Relaxed point defects in ScInTe3 (R3m)

Each is one defect in a periodic cell, named by the atoms that it adds and removes. Nearby atoms may have rearranged, and its site needn't be the most stable one. Unless it was free, the lattice is the bulk crystal's, which may come from another functional.

One Te vacancy (In10Sc10Te29, charge +2), relaxed in r2SCAN+rVV10:
49
Lattice="10.7118 -3.7107 0 -4.2847 2.4738 -10.3728 0 14.8427 0" pbc="T T T"
Sc 2.235 3.729 -9.006
Sc 6.494 3.675 -8.993
Sc 4.319 7.344 -9.007
Sc 0.087 7.469 -9.011
Sc -2.068 11.048 -9.021
Sc 2.191 11.113 -9.002
Sc -0.01 14.803 -9.02
Sc 6.459 10.729 -8.778
Sc 4 0.159 -8.733
Sc -1.744 3.912 -8.733
Te -2.184 16.13 -7.451
Te 6.48 1.167 -7.399
Te 0.045 12.364 -7.361
Te 4.39 12.381 -7.417
Te 4.372 4.927 -7.316
Te -2.073 8.631 -7.332
Te 2.234 8.693 -7.329
Te 1.981 1.358 -7.217
Te 0.265 5.11 -7.19
Te 6.495 8.432 -7.21
In 8.456 -2.411 -4.673
In 6.346 1.265 -4.627
In 4.186 5.004 -4.559
In 8.485 4.99 -4.576
In 2.033 8.686 -4.575
In -0.078 12.371 -4.617
In 4.273 12.4 -4.64
In 2.078 1.27 -4.451
In -0.071 4.998 -4.425
In 6.36 8.668 -4.445
Te 4.198 9.959 -3.254
Te 8.556 9.987 -3.269
Te 2.1 13.578 -3.285
Te 6.363 -1.191 -3.248
Te -0.126 2.46 -3.206
Te 4.253 2.519 -3.223
Te 8.451 2.519 -3.217
Te 2.097 6.249 -3.152
Te 6.362 6.182 -3.175
Te -0.085 9.935 -3.218
Te 6.476 3.663 -0.15
Te 4.361 7.398 -0.178
Te 8.603 -0.106 -0.098
Te 4.283 -0.001 -0.09
Te 2.211 3.616 -0.11
Te 0.044 7.336 -0.14
Te 8.656 7.371 -0.112
Te 2.128 11.083 -0.12
Te 6.51 11.135 -0.103

One Te vacancy (In10Sc10Te29, charge -2), relaxed in r2SCAN+rVV10:
49
Lattice="10.7118 -3.7107 0 -4.2847 2.4738 -10.3728 0 14.8427 0" pbc="T T T"
Sc 4.309 -0.096 -8.998
Sc 6.469 3.633 -9.013
Sc -2.183 3.652 -8.976
Sc 2.172 3.669 -8.962
Sc 0.05 7.369 -8.962
Sc 4.35 7.409 -8.962
Sc -2.095 11.139 -8.955
Sc 2.198 11.148 -8.967
Sc 6.385 11.188 -8.961
Sc -0.031 14.886 -8.944
Te 2.174 1.229 -7.315
Te 6.427 1.23 -7.329
Te 0.009 4.926 -7.289
Te 4.347 4.932 -7.312
Te -2.107 8.656 -7.323
Te 2.181 8.666 -7.301
Te 6.459 8.685 -7.293
Te 0.03 12.413 -7.301
Te 4.265 12.351 -7.283
Te -2.205 16.092 -7.237
In 8.533 4.991 -4.578
In 7.825 -1.891 -4.513
In 6.792 0.835 -4.537
In 2.069 1.202 -4.542
In 4.336 4.801 -4.549
In 0.003 4.941 -4.523
In 2.064 8.678 -4.543
In 6.315 8.728 -4.522
In -0.099 12.573 -4.534
In 4.803 12.427 -4.395
Te 4.448 2.229 -3.366
Te 8.401 10.244 -3.36
Te -0.146 2.443 -3.306
Te -0.077 10.018 -3.251
Te 2.254 13.537 -3.329
Te 8.637 2.577 -3.184
Te 2.193 6.137 -3.247
Te 6.404 6.208 -3.221
Te 4.16 9.86 -3.157
Te 0.014 14.804 -0.186
Te 8.573 -0.086 -0.138
Te 4.305 -0.003 -0.1
Te 2.21 3.664 -0.115
Te 6.492 3.657 -0.082
Te 0.064 7.381 -0.084
Te 4.322 7.361 -0.062
Te 8.579 7.369 -0.122
Te 2.132 11.12 -0.074
Te 6.388 11.117 -0.123

One Te vacancy (In10Sc10Te29, charge -1, atomic moments summing to 0.6 μB), relaxed in r2SCAN+rVV10:
49
Lattice="10.7118 -3.7107 0 -4.2847 2.4738 -10.3728 0 14.8427 0" pbc="T T T"
Sc 4.328 -0.066 -9
Sc -2.159 3.634 -8.98
Sc 2.175 3.681 -8.967
Sc 6.468 3.652 -9.012
Sc 0.04 7.368 -8.966
Sc 4.339 7.404 -8.969
Sc -2.105 11.14 -8.957
Sc 2.179 11.121 -8.965
Sc 6.429 11.17 -8.969
Sc -0.012 14.879 -8.953
Te 2.182 1.237 -7.321
Te 6.444 1.218 -7.32
Te 0.011 4.927 -7.295
Te 4.348 4.935 -7.311
Te -2.108 8.659 -7.325
Te 2.181 8.661 -7.293
Te 6.457 8.682 -7.298
Te 0.037 12.413 -7.302
Te 4.296 12.368 -7.291
Te -2.177 16.074 -7.239
In 2.033 1.232 -4.556
In 8.531 4.959 -4.573
In 7.884 -1.962 -4.51
In 6.642 0.832 -4.538
In 4.326 4.834 -4.548
In 0.006 4.958 -4.531
In 2.099 8.708 -4.53
In 6.374 8.701 -4.529
In 4.675 12.453 -4.475
In -0.076 12.551 -4.536
Te 4.38 2.271 -3.321
Te -0.186 2.46 -3.285
Te 8.428 10.215 -3.314
Te 2.25 13.584 -3.282
Te 8.568 2.498 -3.206
Te 2.183 6.166 -3.227
Te 6.414 6.199 -3.206
Te 4.243 9.918 -3.163
Te -0.07 10 -3.239
Te 0.024 14.797 -0.179
Te 8.582 -0.076 -0.136
Te 4.324 -0.009 -0.109
Te 2.197 3.645 -0.12
Te 6.481 3.664 -0.092
Te 0.054 7.378 -0.101
Te 4.318 7.368 -0.075
Te 8.586 7.38 -0.108
Te 2.154 11.113 -0.091
Te 6.419 11.102 -0.106

One Te vacancy (In10Sc10Te29, charge -3, atomic moments summing to 0.6 μB), relaxed in r2SCAN+rVV10:
49
Lattice="10.7118 -3.7107 0 -4.2847 2.4738 -10.3728 0 14.8427 0" pbc="T T T"
Sc 4.339 -0.086 -8.981
Sc 6.453 3.588 -8.979
Sc -2.183 3.655 -8.978
Sc 2.17 3.669 -8.972
Sc 0.039 7.383 -8.958
Sc 4.351 7.41 -8.962
Sc -2.098 11.13 -8.966
Sc 2.225 11.171 -8.955
Sc 6.407 11.189 -8.983
Sc -0.032 14.889 -8.983
Te 2.174 1.228 -7.328
Te 6.432 1.202 -7.291
Te 0.014 4.929 -7.294
Te 4.335 4.941 -7.313
Te -2.124 8.655 -7.318
Te 2.18 8.674 -7.304
Te 6.469 8.694 -7.304
Te 0.03 12.416 -7.32
Te 4.305 12.356 -7.274
Te -2.152 16.067 -7.302
In 8.514 4.954 -4.569
In -0.107 12.545 -4.553
In 7.99 -2.032 -4.489
In 2.115 1.224 -4.547
In 4.265 4.847 -4.55
In -0.052 4.951 -4.524
In 2.094 8.713 -4.546
In 6.312 8.754 -4.53
In 6.623 0.631 -4.421
In 4.868 12.625 -4.34
Te 4.391 2.344 -3.331
Te -0.061 2.458 -3.297
Te 2.136 6.188 -3.253
Te 6.378 6.22 -3.26
Te -0.078 9.994 -3.28
Te 8.438 10.092 -3.276
Te 2.186 13.557 -3.347
Te 8.562 2.537 -3.215
Te 4.174 9.935 -3.197
Te 0.022 14.814 -0.196
Te 8.569 -0.081 -0.143
Te 4.312 0.013 -0.128
Te 2.204 3.677 -0.1
Te 6.482 3.668 -0.081
Te 0.054 7.359 -0.065
Te 4.335 7.372 -0.06
Te 8.586 7.366 -0.118
Te 2.137 11.091 -0.112
Te 6.414 11.121 -0.132

One Sc vacancy (In10Sc9Te30, charge -3), relaxed in r2SCAN+rVV10:
49
Lattice="10.7118 -3.7107 0 -4.2847 2.4738 -10.3728 0 14.8427 0" pbc="T T T"
Sc 4.435 -0.03 -8.993
Sc 6.539 3.608 -8.962
Sc 2.128 3.652 -8.972
Sc 0.009 7.326 -8.974
Sc -2.08 11.119 -8.951
Sc 6.534 11.185 -8.992
Sc 0.043 14.878 -8.979
Sc 4.333 7.366 -8.938
Sc 2.222 11.121 -8.931
Te -2.041 1.462 -7.498
Te 6.619 1.167 -7.353
Te 2.237 1.219 -7.287
Te -0.006 4.909 -7.347
Te 4.343 4.912 -7.285
Te -2.073 8.682 -7.281
Te 2.193 8.657 -7.283
Te 6.489 8.692 -7.307
Te 0.066 12.409 -7.273
Te 4.379 12.394 -7.271
In 8.41 -2.451 -4.775
In 6.234 1.292 -4.66
In -0.026 4.988 -4.636
In 6.371 8.721 -4.556
In 2.024 1.311 -4.535
In 4.163 4.98 -4.54
In 8.474 4.964 -4.542
In 2.056 8.665 -4.535
In -0.118 12.445 -4.518
In 4.195 12.455 -4.513
Te -0.161 2.513 -3.263
Te 8.484 2.466 -3.28
Te 6.382 -1.178 -3.202
Te 6.339 6.232 -3.207
Te -0.086 9.937 -3.197
Te 4.207 9.939 -3.205
Te 8.465 9.983 -3.17
Te 2.043 13.674 -3.152
Te 4.179 2.529 -3.139
Te 2.062 6.227 -3.121
Te 4.436 -0.125 -0.165
Te -0.067 14.717 -0.181
Te 8.633 -0.033 -0.08
Te 2.198 3.678 -0.066
Te 6.493 3.658 -0.09
Te 0.052 7.374 -0.052
Te 2.196 11.054 -0.108
Te 6.478 11.059 -0.054
Te 8.605 7.338 -0.047
Te 4.358 7.388 -0.042

One Sc vacancy (In10Sc9Te30, charge -2, atomic moments summing to 0.6 μB), loosely relaxed in r2SCAN+rVV10:
49
Lattice="10.7118 -3.7107 0 -4.2847 2.4738 -10.3728 0 14.8427 0" pbc="T T T"
Sc 6.53 3.62 -8.954
Sc 2.155 3.686 -8.951
Sc 0.017 7.336 -8.976
Sc -2.081 11.097 -8.954
Sc 6.524 11.123 -8.965
Sc 0.051 14.837 -8.958
Sc 4.405 -0.007 -8.939
Sc 4.334 7.368 -8.944
Sc 2.217 11.108 -8.931
Te -2.058 1.502 -7.57
Te -0.033 4.9 -7.373
Te 2.214 1.243 -7.265
Te 6.624 1.174 -7.35
Te 4.346 4.922 -7.273
Te -2.075 8.67 -7.279
Te 2.189 8.653 -7.281
Te 6.489 8.668 -7.292
Te 0.057 12.392 -7.27
Te 4.375 12.39 -7.267
In 8.417 -2.41 -4.825
In 6.221 1.309 -4.656
In -0.032 5 -4.657
In 2.03 1.316 -4.508
In 4.161 4.989 -4.519
In 8.472 4.965 -4.536
In 2.052 8.674 -4.526
In 6.354 8.713 -4.54
In -0.098 12.438 -4.513
In 4.195 12.45 -4.508
Te -0.169 2.524 -3.281
Te 8.481 2.464 -3.288
Te 6.391 -1.174 -3.234
Te 6.345 6.233 -3.193
Te -0.089 9.941 -3.189
Te 4.207 9.943 -3.193
Te 8.479 10.021 -3.234
Te 4.18 2.54 -3.119
Te 2.047 6.228 -3.127
Te 2.051 13.671 -3.148
Te 4.471 -0.163 -0.175
Te 8.618 -0.044 -0.077
Te 2.194 3.647 -0.065
Te 6.5 3.661 -0.097
Te 8.609 7.343 -0.065
Te 0.053 7.364 -0.065
Te 4.361 7.388 -0.056
Te 2.21 11.043 -0.106
Te 10.641 10.981 -0.149
Te 6.526 11.077 -0.071

One In vacancy (In9Sc10Te30, charge -3), relaxed in r2SCAN+rVV10:
49
Lattice="10.7118 -3.7107 0 -4.2847 2.4738 -10.3728 0 14.8427 0" pbc="T T T"
Sc -2.098 3.667 -8.962
Sc 6.463 3.665 -8.952
Sc 0.072 7.349 -8.976
Sc 4.329 7.362 -8.969
Sc -2.071 11.131 -8.97
Sc 2.206 11.144 -8.96
Sc 6.498 11.142 -8.99
Sc 4.199 0.073 -8.913
Sc 2.193 3.518 -8.896
Sc 0.17 14.892 -8.902
Te 6.482 1.23 -7.288
Te 0.056 4.947 -7.296
Te 4.334 4.942 -7.278
Te -2.072 8.661 -7.309
Te 2.206 8.676 -7.308
Te 6.475 8.668 -7.314
Te 0.053 12.369 -7.294
Te 4.359 12.392 -7.313
Te -2.101 16.062 -7.301
Te 2.189 1.208 -7.184
In 8.496 4.965 -4.556
In 2.057 8.682 -4.557
In 6.345 8.704 -4.564
In 4.093 12.515 -4.55
In 8.604 -2.352 -4.522
In 6.219 1.322 -4.521
In -0.103 4.833 -4.524
In 4.189 4.84 -4.515
In 0.045 12.505 -4.521
Te 0.207 2.346 -3.482
Te 6.364 -1.204 -3.266
Te 4.029 2.404 -3.32
Te 2.06 6.208 -3.256
Te 8.504 9.941 -3.262
Te 4.204 9.966 -3.258
Te 2.076 13.841 -3.289
Te 8.492 2.486 -3.247
Te 6.344 6.213 -3.243
Te -0.071 9.957 -3.243
Te 4.31 -0.041 -0.116
Te 8.645 -0.009 -0.124
Te 6.489 3.599 -0.056
Te 2.19 3.661 -0.09
Te 0.066 7.378 -0.079
Te 4.347 7.363 -0.081
Te 8.618 7.361 -0.083
Te 2.229 11.104 -0.064
Te 6.47 11.067 -0.135
Te 0 14.835 -0.075

One In vacancy (In9Sc10Te30, charge -2, atomic moments summing to 0.6 μB), relaxed in r2SCAN+rVV10:
49
Lattice="10.7118 -3.7107 0 -4.2847 2.4738 -10.3728 0 14.8427 0" pbc="T T T"
Sc -2.096 3.673 -8.965
Sc 6.479 3.675 -8.955
Sc 0.064 7.353 -8.969
Sc 4.329 7.365 -8.973
Sc -2.074 11.123 -8.974
Sc 2.198 11.126 -8.966
Sc 6.496 11.134 -8.999
Sc 4.228 0.053 -8.927
Sc 2.202 3.529 -8.89
Sc 0.167 14.87 -8.886
Te 6.475 1.235 -7.298
Te 0.056 4.936 -7.287
Te 4.338 4.942 -7.289
Te -2.071 8.665 -7.298
Te 2.211 8.669 -7.31
Te 6.474 8.674 -7.323
Te 0.053 12.355 -7.288
Te 4.357 12.389 -7.327
Te -2.105 16.075 -7.3
Te 2.221 1.186 -7.176
In 2.055 8.697 -4.558
In 6.335 8.719 -4.568
In 4.108 12.534 -4.567
In 8.609 -2.378 -4.526
In 6.211 1.322 -4.534
In -0.083 4.836 -4.515
In 4.195 4.89 -4.519
In 8.497 4.96 -4.542
In 0.009 12.467 -4.514
Te 0.187 2.35 -3.367
Te 3.99 2.424 -3.358
Te 2.049 13.901 -3.366
Te 6.376 -1.196 -3.26
Te 4.195 9.996 -3.257
Te 8.48 2.47 -3.236
Te 2.063 6.225 -3.242
Te 6.345 6.226 -3.234
Te -0.07 9.946 -3.213
Te 8.496 9.937 -3.242
Te 4.33 -0.062 -0.101
Te 8.659 -0.018 -0.128
Te 6.48 3.58 -0.064
Te 2.196 3.659 -0.091
Te 0.064 7.376 -0.089
Te 4.341 7.352 -0.093
Te 8.616 7.355 -0.097
Te 2.241 11.104 -0.071
Te 6.467 11.061 -0.129
Te 0.015 14.83 -0.093

One interstitial Te atom (In10Sc10Te31, charge -2), relaxed in r2SCAN+rVV10:
51
Lattice="10.7118 -3.7107 0 -4.2847 2.4738 -10.3728 0 14.8427 0" pbc="T T T"
Sc 0.221 14.732 -9.282
Sc 6.613 11.047 -9.037
Sc -2.029 11.127 -9.033
Sc -1.979 3.489 -8.948
Sc 2.294 3.626 -8.9
Sc 6.693 3.78 -8.863
Sc 0.075 7.105 -8.9
Sc 4.436 7.245 -8.949
Sc 4.833 0.203 -8.78
Sc 2.248 10.603 -8.84
Te 4.318 12.372 -7.624
Te 0.202 12.33 -7.47
Te -1.914 15.855 -7.501
Te 2.311 1.114 -7.335
Te 6.56 8.598 -7.331
Te -1.874 8.748 -7.275
Te 6.842 1.387 -7.175
Te 0.122 4.722 -7.201
Te 4.466 4.847 -7.235
Te 2.231 8.261 -7.245
In 3.947 12.491 -4.917
In -0.303 12.434 -4.713
In 1.913 1.346 -4.601
In 8.291 5 -4.557
In 6.234 8.677 -4.595
In 8.417 12.303 -4.643
In 6.173 1.328 -4.487
In -0.231 4.924 -4.462
In 4.076 4.989 -4.488
In 1.813 8.611 -4.542
Te 4.007 10.019 -3.551
Te 6.073 -1.248 -3.477
Te 1.92 13.642 -3.364
Te -0.244 9.964 -3.255
Te 8.391 2.547 -3.157
Te -0.184 2.485 -3.106
Te 4.04 2.517 -3.123
Te 1.915 6.175 -3.129
Te 6.215 6.258 -3.128
Te 8.329 9.791 -3.122
Te 5.853 9.916 -0.497
Te 7.114 12.327 -0.361
Te 2.193 11.034 -0.264
Te 4.433 0.062 -0.145
Te 6.523 3.561 -0.072
Te 4.254 7.026 -0.056
Te 8.714 7.169 -0.071
Te 0.14 7.354 -0.129
Te 0.122 14.747 -0.14
Te 8.856 0.16 -0.026
Te 2.208 3.517 -0.042

One interstitial Sc atom (In10Sc11Te30, charge +3), relaxed in r2SCAN+rVV10:
51
Lattice="10.7118 -3.7107 0 -4.2847 2.4738 -10.3728 0 14.8427 0" pbc="T T T"
Sc -2.068 3.709 -9.005
Sc 2.198 3.659 -8.992
Sc 6.48 3.65 -8.99
Sc 4.265 7.278 -9.027
Sc -2.13 11.102 -9.006
Sc 6.566 11.241 -9.02
Sc 4.426 0.026 -8.921
Sc 0.061 7.292 -8.932
Sc 0.005 14.84 -8.938
Sc 2.2 11.142 -8.572
Te 6.43 8.704 -7.553
Te -2.086 8.653 -7.351
Te 2.205 1.213 -7.327
Te 6.534 1.242 -7.289
Te 0.082 4.909 -7.284
Te 4.355 4.923 -7.329
Te -2.069 16.132 -7.305
Te 2.213 8.572 -7.243
Te -0.06 12.393 -7.249
Te 4.439 12.411 -7.233
In 6.295 8.714 -4.876
In 8.432 -2.295 -4.558
In 2.034 1.269 -4.574
In 4.062 4.925 -4.598
In 8.62 4.953 -4.607
In 6.321 1.31 -4.54
In -0.122 4.966 -4.527
In 2.038 8.584 -4.494
In 0.011 12.332 -4.503
In 4.239 12.532 -4.48
Te 6.358 6.251 -3.447
Te 8.448 9.918 -3.404
Te 4.262 9.923 -3.289
Te -0.083 2.494 -3.186
Te 4.178 2.507 -3.196
Te 8.477 2.538 -3.194
Te 6.36 -1.136 -3.091
Te 2.051 6.17 -3.117
Te -0.041 9.899 -3.137
Te 2.059 13.665 -3.147
Sc 6.466 8.617 -1.546
Te 0.04 0.005 -0.165
Te 6.435 3.637 -0.163
Te 4.334 -0.091 -0.121
Te 8.621 -0.076 -0.12
Te 2.213 3.678 -0.124
Te 0.04 7.339 -0.137
Te 2.208 11.079 -0.137
Te 4.425 7.386 -0.036
Te 8.552 7.433 -0.047
Te 6.491 11.016 -0.018

One interstitial Sc atom (In10Sc11Te30, charge +2, atomic moments summing to 0.7 μB), loosely relaxed in r2SCAN+rVV10:
51
Lattice="10.7118 -3.7107 0 -4.2847 2.4738 -10.3728 0 14.8427 0" pbc="T T T"
Sc -2.075 3.698 -8.992
Sc 2.202 3.66 -8.984
Sc 6.491 3.654 -8.98
Sc 4.265 7.308 -9.015
Sc -2.119 11.098 -9
Sc 6.534 11.217 -9.009
Sc 4.415 0.008 -8.92
Sc 0.072 7.316 -8.935
Sc 0.014 14.828 -8.934
Sc 2.199 11.122 -8.738
Te 6.435 8.693 -7.511
Te 2.207 1.214 -7.318
Te 6.529 1.244 -7.283
Te 0.076 4.912 -7.285
Te 4.358 4.929 -7.322
Te 2.212 8.606 -7.26
Te -2.075 8.655 -7.34
Te -0.025 12.376 -7.272
Te 4.402 12.391 -7.253
Te -2.077 16.119 -7.303
In 6.281 8.715 -4.82
In 8.436 -2.31 -4.557
In 2.035 1.26 -4.566
In 4.066 4.934 -4.59
In 8.608 4.972 -4.594
In 6.323 1.311 -4.536
In -0.114 4.97 -4.529
In 2.035 8.587 -4.509
In 0.016 12.338 -4.533
In 4.252 12.518 -4.503
Te 6.349 6.235 -3.413
Te 8.463 9.92 -3.406
Te 4.236 9.935 -3.262
Te -0.082 2.496 -3.187
Te 4.177 2.506 -3.192
Te 8.482 2.542 -3.197
Te 2.07 13.654 -3.154
Te 6.367 -1.132 -3.096
Te 2.045 6.17 -3.11
Te -0.04 9.912 -3.138
Sc 6.464 8.648 -1.503
Te 6.44 3.632 -0.154
Te 0.04 14.836 -0.155
Te 4.335 -0.079 -0.108
Te 8.632 -0.068 -0.104
Te 2.214 3.661 -0.11
Te 0.038 7.343 -0.122
Te 4.361 7.35 -0.068
Te 8.605 7.391 -0.096
Te 2.207 11.081 -0.127
Te 6.492 11.1 -0.049

One interstitial In atom (In11Sc10Te30, charge +3), loosely relaxed in r2SCAN+rVV10:
51
Lattice="10.7118 -3.7107 0 -4.2847 2.4738 -10.3728 0 14.8427 0" pbc="T T T"
Sc 0.036 7.322 -8.997
Sc 4.373 -0.03 -8.935
Sc 6.466 3.522 -8.883
Sc -2.073 3.669 -8.938
Sc 2.217 3.693 -8.934
Sc 4.239 7.33 -8.866
Sc -2.077 11.082 -8.886
Sc 2.083 11.257 -8.871
Sc 6.478 11.188 -8.806
Sc 0.231 14.998 -8.808
Te -2.106 8.61 -7.358
Te 2.144 8.704 -7.359
Te 0.071 4.938 -7.289
Te 6.452 8.637 -7.28
Te 0.001 12.492 -7.294
Te 6.51 1.178 -7.231
Te 2.31 1.295 -7.195
Te 4.369 4.913 -7.248
Te 4.304 12.384 -7.244
Te -2.052 16.093 -7.231
In 8.195 4.821 -4.651
In 2.37 8.516 -4.651
In -0.11 4.967 -4.551
In -0.063 12.665 -4.554
In 8.479 -2.41 -4.469
In 6.306 1.228 -4.472
In 4.205 4.932 -4.484
In 6.408 8.69 -4.527
In 4.204 12.405 -4.491
In 2.048 1.32 -4.436
Te -0.048 9.878 -3.928
Te 8.487 2.489 -3.168
Te 2.06 6.183 -3.182
Te 4.258 9.916 -3.165
Te 6.339 -1.22 -3.118
Te -0.097 2.539 -3.12
Te 4.225 2.504 -3.1
Te 6.341 6.236 -3.141
Te 8.495 9.944 -3.113
Te 2.095 13.658 -3.117
In 0.037 9.918 -1.188
Te 8.629 -0.063 -0.078
Te 4.351 -0.04 -0.079
Te 2.158 3.633 -0.101
Te 6.491 3.633 -0.105
Te 0.031 7.353 -0.116
Te 2.237 11.116 -0.067
Te 6.461 11.135 -0.065
Te 0.054 14.751 -0.06
Te 4.337 7.387 -0.041
Te 8.556 7.386 -0.04

One interstitial In atom (In11Sc10Te30, charge +1), relaxed in r2SCAN+rVV10:
51
Lattice="10.7118 -3.7107 0 -4.2847 2.4738 -10.3728 0 14.8427 0" pbc="T T T"
Te 2.227 13.761 -10.365
Sc 2.203 3.643 -8.958
Sc -2.064 3.689 -8.966
Sc 6.505 3.663 -8.972
Sc 4.279 7.283 -9.006
Sc -2.15 11.1 -9.021
Sc 6.55 11.18 -9.007
Sc 4.436 0.036 -8.887
Sc 0.053 7.307 -8.931
Sc 0.02 14.856 -8.909
Sc 2.199 11.149 -8.835
Te 6.431 8.664 -7.483
Te 2.207 1.208 -7.265
Te 6.554 1.271 -7.253
Te 0.083 4.91 -7.263
Te 4.356 4.909 -7.32
Te 2.202 8.641 -7.325
Te -2.066 8.667 -7.32
Te 0.004 12.35 -7.342
Te 4.381 12.386 -7.296
Te -2.091 16.114 -7.289
In 6.328 8.661 -4.791
In 4.078 4.921 -4.594
In 8.544 4.94 -4.585
In 2.01 8.646 -4.582
In 0.036 12.362 -4.598
In 8.481 -2.331 -4.549
In 2.027 1.276 -4.521
In 6.314 1.305 -4.509
In -0.118 4.98 -4.512
In 4.215 12.495 -4.549
Te 6.316 6.179 -3.388
Te 4.22 9.929 -3.359
Te 8.52 9.916 -3.437
Te 4.176 2.517 -3.162
Te 8.477 2.523 -3.164
Te 2.047 6.223 -3.174
Te -0.069 9.927 -3.198
Te 2.068 13.643 -3.154
Te 6.355 -1.171 -3.149
Te -0.085 2.524 -3.146
In 6.472 8.694 -1.48
Te 0.059 -0.001 -0.118
Te 4.333 -0.049 -0.094
Te 8.634 -0.049 -0.085
Te 2.196 3.639 -0.105
Te 6.434 3.604 -0.128
Te 0.027 7.324 -0.14
Te 4.224 7.275 -0.055
Te 2.23 11.107 -0.127
Te 8.719 7.313 -0.05

One interstitial In atom (In11Sc10Te30, charge +2, atomic moments summing to 0.7 μB), relaxed in r2SCAN+rVV10:
51
Lattice="10.7118 -3.7107 0 -4.2847 2.4738 -10.3728 0 14.8427 0" pbc="T T T"
Te 2.224 13.628 -10.351
Sc 2.199 3.645 -8.978
Sc -2.062 3.705 -8.983
Sc 6.49 3.658 -8.99
Sc 4.255 7.254 -9.025
Sc -2.151 11.126 -9.034
Sc 6.57 11.231 -9.006
Sc 4.456 0.033 -8.892
Sc 0.065 7.283 -8.936
Sc -0.003 14.852 -8.926
Sc 2.207 11.146 -8.667
Te 6.411 8.682 -7.54
Te -2.073 8.667 -7.365
Te 2.211 1.209 -7.301
Te 6.555 1.268 -7.262
Te 0.087 4.905 -7.265
Te 4.35 4.905 -7.331
Te 2.203 8.594 -7.275
Te -0.034 12.377 -7.293
Te -2.077 16.135 -7.29
Te 4.417 12.407 -7.244
In 6.302 8.685 -4.851
In 2.023 1.271 -4.553
In 4.076 4.918 -4.597
In 8.575 4.936 -4.624
In 0.028 12.35 -4.552
In 8.461 -2.308 -4.54
In 6.317 1.302 -4.511
In -0.113 4.978 -4.506
In 2.017 8.615 -4.531
In 4.224 12.507 -4.498
Te 6.343 6.211 -3.456
Te 8.478 9.916 -3.463
Te 4.239 9.92 -3.34
Te -0.079 2.514 -3.157
Te 4.168 2.506 -3.183
Te 8.48 2.532 -3.179
Te -0.075 9.912 -3.18
Te 6.357 -1.154 -3.107
Te 2.06 6.195 -3.139
Te 2.06 13.662 -3.148
In 6.489 8.654 -1.462
Te 6.428 3.609 -0.164
Te 0.031 7.328 -0.154
Te 4.332 -0.069 -0.109
Te 8.626 -0.072 -0.107
Te 0.052 0.007 -0.146
Te 2.206 3.655 -0.119
Te 2.22 11.112 -0.149
Te 4.317 7.331 -0.019
Te 8.644 7.373 -0.017

Te in place of one Sc atom (In10Sc9Te31, charge +1), relaxed in r2SCAN+rVV10:
50
Lattice="10.7118 -3.7107 0 -4.2847 2.4738 -10.3728 0 14.8427 0" pbc="T T T"
Te -2.079 3.693 -9.071
Sc 4.332 7.392 -8.98
Sc 0.119 7.466 -8.952
Sc 6.457 11.019 -8.96
Sc -2.09 11.091 -8.976
Sc 2.205 11.116 -8.976
Sc 0.058 14.735 -8.957
Sc 4.267 0.002 -8.939
Sc 2.262 3.708 -8.938
Sc 6.424 3.746 -8.939
Te 2.158 1.242 -7.291
Te 6.395 1.301 -7.297
Te 0.16 5.031 -7.305
Te 4.346 4.981 -7.259
Te 6.482 8.615 -7.294
Te -2.077 8.656 -7.307
Te 2.243 8.706 -7.294
Te 0.06 12.325 -7.3
Te 4.355 12.378 -7.322
Te -2.093 15.949 -7.331
In 8.499 -2.44 -4.585
In -0.119 4.992 -4.562
In 8.469 4.999 -4.56
In 4.179 12.391 -4.576
In 2.057 1.267 -4.537
In 6.328 1.293 -4.55
In 4.195 4.974 -4.5
In 2.04 8.697 -4.538
In 6.317 8.69 -4.542
In -0.085 12.392 -4.55
Te 6.353 -1.206 -3.264
Te -0.088 2.517 -3.222
Te 4.194 2.496 -3.167
Te 8.477 2.525 -3.205
Te 2.045 6.214 -3.199
Te 6.349 6.227 -3.182
Te -0.092 9.931 -3.194
Te 4.195 9.937 -3.198
Te 8.495 9.938 -3.225
Te 2.063 13.632 -3.208
Te 4.385 -0.069 -0.14
Te 8.604 -0.045 -0.106
Te 2.183 3.744 -0.126
Te 6.476 3.65 -0.106
Te 0.046 7.372 -0.118
Te 4.34 7.386 -0.123
Te 8.605 7.362 -0.128
Te 2.187 11.065 -0.112
Te 6.484 11.102 -0.128
Te 0.009 14.765 -0.129

Te in place of one Sc atom (In10Sc9Te31, charge -1), loosely relaxed in r2SCAN+rVV10:
50
Lattice="10.7118 -3.7107 0 -4.2847 2.4738 -10.3728 0 14.8427 0" pbc="T T T"
Sc 4.331 0.031 -8.869
Sc 4.329 7.38 -8.894
Sc -2.075 11.074 -8.894
Sc 6.542 11.055 -8.863
Sc 2.241 11.161 -8.917
Sc 2.232 3.717 -8.834
Sc 6.415 3.701 -8.807
Sc 0.153 7.446 -8.816
Sc 0.038 14.76 -8.84
Te -2.052 16.248 -7.47
Te 6.665 1.145 -7.417
Te 0.012 4.942 -7.358
Te 4.392 12.396 -7.251
Te 2.196 1.232 -7.193
Te 6.489 8.617 -7.242
Te -2.076 8.652 -7.194
Te 2.269 8.747 -7.223
Te 0.067 12.33 -7.207
Te 4.332 4.973 -7.149
In 8.464 12.353 -4.766
In 6.275 1.3 -4.728
In -0.088 4.99 -4.642
In 8.467 4.972 -4.453
In 2.032 8.703 -4.481
In 6.292 8.658 -4.499
In -0.121 12.376 -4.46
In 4.2 12.402 -4.501
In 2.031 1.253 -4.441
In 4.17 4.94 -4.387
Te 6.422 -1.192 -3.313
Te -0.163 2.51 -3.265
Te 8.457 2.443 -3.248
Te 2.009 6.235 -3.162
Te 8.433 9.956 -3.231
Te 4.227 2.426 -3.122
Te 6.334 6.214 -3.094
Te -0.095 9.921 -3.093
Te 4.195 9.931 -3.133
Te 2.046 13.596 -3.134
Te 4.666 -0.256 -0.183
Te 10.416 10.852 -0.224
Te 2.181 1.288 -0.089
Te 2.202 4.165 -0.14
Te 8.625 -0.015 -0.023
Te 6.484 3.658 -0.031
Te 8.625 7.345 -0.031
Te 0.032 7.386 -0.003
Te 4.381 7.414 -0.013
Te 2.211 11.028 -0.031
Te 6.481 11.136 -0.037
